Relaxed crystal structures

SrCaNi (P21/m), relaxed in r2SCAN+rVV10:
{"group": "P2_1/m", "cell": {"a": 5.9, "b": 4.094, "c": 8.075, "beta": 100.32}, "sites": [["Sr", "2e", 0.205, 0.25, 0.325], ["Ca", "2e", 0.3275, 0.25, 0.851], ["Ni", "2e", 0.9034, 0.25, 0.975]]}

Ca2Ni3 (P-3m1), relaxed in r2SCAN+rVV10:
{"group": "P-3m1", "cell": {"a": 3.982, "c": 7.99}, "sites": [["Ca", "2d", "1/3", "2/3", 0.2826], ["Ni", "2d", "1/3", "2/3", 0.9518], ["Ni", "1a", 0, 0, 0]]}

SrCaNi3 (P-3m1), relaxed in r2SCAN+rVV10:
{"group": "P-3m1", "cell": {"a": 4.019, "c": 16.622}, "sites": [["Ca", "2d", "2/3", "1/3", 0.1043], ["Ni", "2d", "1/3", "2/3", 0.2181], ["Ni", "2c", 0, 0, 0.2385], ["Ni", "2d", "2/3", "1/3", 0.2617], ["Sr", "2d", "1/3", "2/3", 0.3849]]}

SrNi (P63/mmc), relaxed in r2SCAN+rVV10:
{"group": "P6_3/mmc", "cell": {"a": 4.05, "c": 15.84}, "sites": [["Sr", "4f", "1/3", "2/3", 0.1234], ["Ni", "2b", 0, 0, 0.25], ["Ni", "2d", "1/3", "2/3", 0.75]]}

Sr3Ni4 (R-3m), relaxed in r2SCAN+rVV10:
{"group": "R-3m", "cell": {"a": 3.984, "c": 37.025}, "sites": [["Sr", "3a", 0, 0, 0], ["Sr", "6c", 0, 0, 0.1138], ["Ni", "6c", 0, 0, 0.2739], ["Ni", "6c", 0, 0, 0.3927]]}

SrNi (P63/mmc), no spin, relaxed in r2SCAN+rVV10:
{"group": "P6_3/mmc", "cell": {"a": 4.039, "c": 15.851}, "sites": [["Sr", "4f", "1/3", "2/3", 0.1225], ["Ni", "2b", 0, 0, 0.25], ["Ni", "2d", "1/3", "2/3", 0.75]]}

Sr2CaNi4 (R-3m), relaxed in r2SCAN+rVV10:
{"group": "R-3m", "cell": {"a": 3.953, "c": 35.987}, "sites": [["Ca", "3a", 0, 0, 0], ["Sr", "6c", 0, 0, 0.1122], ["Ni", "6c", 0, 0, 0.2777], ["Ni", "6c", 0, 0, 0.3889]]}

Sr2Ni (P-3m1), relaxed in r2SCAN+rVV10:
{"group": "P-3m1", "cell": {"a": 4.121, "c": 14.999}, "sites": [["Ni", "2d", "1/3", "2/3", 0.0004], ["Sr", "2c", 0, 0, 0.1314], ["Sr", "2d", "1/3", "2/3", 0.3803]]}

SrNi2 (P-3m1), relaxed in r2SCAN+rVV10:
{"group": "P-3m1", "cell": {"a": 4.041, "c": 13.723}, "sites": [["Sr", "1a", 0, 0, 0], ["Sr", "2d", "1/3", "2/3", 0.3597], ["Ni", "2c", 0, 0, 0.2068], ["Ni", "2d", "2/3", "1/3", 0.1878], ["Ni", "2d", "1/3", "2/3", 0.1617]]}

CaNi (P63/mmc), relaxed in r2SCAN+rVV10:
{"group": "P6_3/mmc", "cell": {"a": 3.918, "c": 14.636}, "sites": [["Ca", "4f", "1/3", "2/3", 0.1209], ["Ni", "2b", 0, 0, 0.25], ["Ni", "2d", "1/3", "2/3", 0.75]]}

SrCa2Ni3 (C2/m), relaxed in r2SCAN+rVV10:
{"group": "C2/m", "cell": {"a": 6.865, "b": 11.891, "c": 7.916, "beta": 107.3}, "sites": [["Sr", "4i", 0.0968, 0, 0.2701], ["Ca", "8j", 0.0828, 0.3319, 0.2463], ["Ni", "4i", 0.3333, 0, -0.0023], ["Ni", "8j", 0.1669, 0.1667, -0.0003]]}

Sr3Ni4 (P31m), relaxed in r2SCAN+rVV10:
{"group": "P31m", "cell": {"a": 7.008, "c": 8.535}, "sites": [["Sr", "1a", 0, 0, 0.75], ["Sr", "2b", "1/3", "2/3", 0.783], ["Sr", "3c", 0.6683, 0, 0.2218], ["Ni", "2b", "1/3", "2/3", 0.4567], ["Ni", "3c", 0.3273, 0, 0.506], ["Ni", "3c", 0.6571, 0, 0.5411]]}

Sr3Ni4 (C2/m), relaxed in r2SCAN+rVV10:
{"group": "C2/m", "cell": {"a": 7.071, "b": 12.308, "c": 9.14, "beta": 110.79}, "sites": [["Sr", "4i", 0.1033, 0, 0.2253], ["Sr", "8j", 0.1381, 0.3371, 0.2989], ["Ni", "4i", 0.3356, 0, -0.0004], ["Ni", "8j", 0.1681, 0.1682, 0.0002], ["Ni", "4g", 0, 0.3334, 0]]}

Sr3Ni4 (P-3m1), relaxed in r2SCAN+rVV10:
{"group": "P-3m1", "cell": {"a": 4.056, "c": 25.214}, "sites": [["Ni", "2d", "1/3", "2/3", 0.0001], ["Sr", "2c", 0, 0, 0.0794], ["Sr", "2d", "1/3", "2/3", 0.2332], ["Ni", "2d", "2/3", "1/3", 0.3155], ["Ni", "2c", 0, 0, 0.3287], ["Ni", "2d", "1/3", "2/3", 0.3422], ["Sr", "2d", "2/3", "1/3", 0.4242]]}
